Relaxed crystal structures

LaRhAs (I41md), relaxed in PBE:
{"group": "I4_1md", "cell": {"a": 4.211, "c": 15.064}, "sites": [["La", "4a", 0, 0, 0], ["Rh", "4a", 0, 0, 0.4153], ["As", "4a", 0, 0, 0.58]]}

BaRh2As2 (I4/mmm), relaxed in PBE:
{"group": "I4/mmm", "cell": {"a": 4.087, "c": 12.977}, "sites": [["Ba", "2a", 0, 0, 0], ["Rh", "4d", 0, 0.5, 0.25], ["As", "4e", 0, 0, 0.3564]]}

CaRh2As2 (I4/mmm), relaxed in PBE:
{"group": "I4/mmm", "cell": {"a": 4.082, "c": 11.333}, "sites": [["Ca", "2a", 0, 0, 0], ["Rh", "4d", 0, 0.5, 0.25], ["As", "4e", 0, 0, 0.3723]]}

KRh2As2 (I4/mmm), relaxed in PBE:
{"group": "I4/mmm", "cell": {"a": 4.035, "c": 13.491}, "sites": [["K", "2a", 0, 0, 0], ["Rh", "4d", 0, 0.5, 0.25], ["As", "4e", 0, 0, 0.3527]]}

KZrRh5As2 (P4/mmm), relaxed in PBE:
{"group": "P4/mmm", "cell": {"a": 4.047, "c": 10.46}, "sites": [["K", "1c", 0.5, 0.5, 0], ["As", "2g", 0, 0, 0.1854], ["Rh", "4i", 0, 0.5, 0.3128], ["Zr", "1b", 0, 0, 0.5], ["Rh", "1d", 0.5, 0.5, 0.5]]}

CsZrRh5As2 (P4/mmm), relaxed in PBE:
{"group": "P4/mmm", "cell": {"a": 4.025, "c": 11.403}, "sites": [["Cs", "1c", 0.5, 0.5, 0], ["As", "2g", 0, 0, 0.2083], ["Rh", "4i", 0, 0.5, 0.3274], ["Rh", "1b", 0, 0, 0.5], ["Zr", "1d", 0.5, 0.5, 0.5]]}

RbRh2As2 (I4/mmm), relaxed in PBE:
{"group": "I4/mmm", "cell": {"a": 4.043, "c": 14.191}, "sites": [["Rb", "2a", 0, 0, 0], ["Rh", "4d", 0, 0.5, 0.25], ["As", "4e", 0, 0, 0.3471]]}

RbZrRh5As2 (P4/mmm), relaxed in PBE:
{"group": "P4/mmm", "cell": {"a": 4.024, "c": 10.955}, "sites": [["Rb", "1c", 0.5, 0.5, 0], ["As", "2g", 0, 0, 0.1965], ["Rh", "4i", 0, 0.5, 0.3201], ["Rh", "1b", 0, 0, 0.5], ["Zr", "1d", 0.5, 0.5, 0.5]]}

LaRh2As2 (P4/nmm), relaxed in PBE:
{"group": "P4/nmm", "origin": 2, "cell": {"a": 4.339, "c": 10.019}, "sites": [["La", "2c", 0.25, 0.25, 0.2551], ["Rh", "2a", 0.75, 0.25, 0], ["Rh", "2c", 0.25, 0.25, 0.6186], ["As", "2b", 0.75, 0.25, 0.5], ["As", "2c", 0.25, 0.25, 0.8643]]}

CsCeRh5As2 (P4/mmm), relaxed in PBE:
{"group": "P4/mmm", "cell": {"a": 4.099, "c": 11.412}, "sites": [["Cs", "1c", 0.5, 0.5, 0], ["As", "2g", 0, 0, 0.2066], ["Rh", "4i", 0, 0.5, 0.3192], ["Rh", "1b", 0, 0, 0.5], ["Ce", "1d", 0.5, 0.5, 0.5]]}

CsScRh5As2 (P4/mmm), relaxed in PBE:
{"group": "P4/mmm", "cell": {"a": 4.027, "c": 11.333}, "sites": [["Cs", "1c", 0.5, 0.5, 0], ["As", "2g", 0, 0, 0.2095], ["Rh", "4i", 0, 0.5, 0.3283], ["Rh", "1b", 0, 0, 0.5], ["Sc", "1d", 0.5, 0.5, 0.5]]}

BaZrRh5As2 (P4/mmm), relaxed in PBE:
{"group": "P4/mmm", "cell": {"a": 4.078, "c": 10.117}, "sites": [["Ba", "1c", 0.5, 0.5, 0], ["As", "2g", 0, 0, 0.178], ["Rh", "4i", 0, 0.5, 0.3074], ["Rh", "1b", 0, 0, 0.5], ["Zr", "1d", 0.5, 0.5, 0.5]]}

CsNbRh5As2 (P4/mmm), relaxed in PBE:
{"group": "P4/mmm", "cell": {"a": 3.959, "c": 11.495}, "sites": [["Cs", "1c", 0.5, 0.5, 0], ["As", "2g", 0, 0, 0.2081], ["Rh", "4i", 0, 0.5, 0.3343], ["Rh", "1b", 0, 0, 0.5], ["Nb", "1d", 0.5, 0.5, 0.5]]}
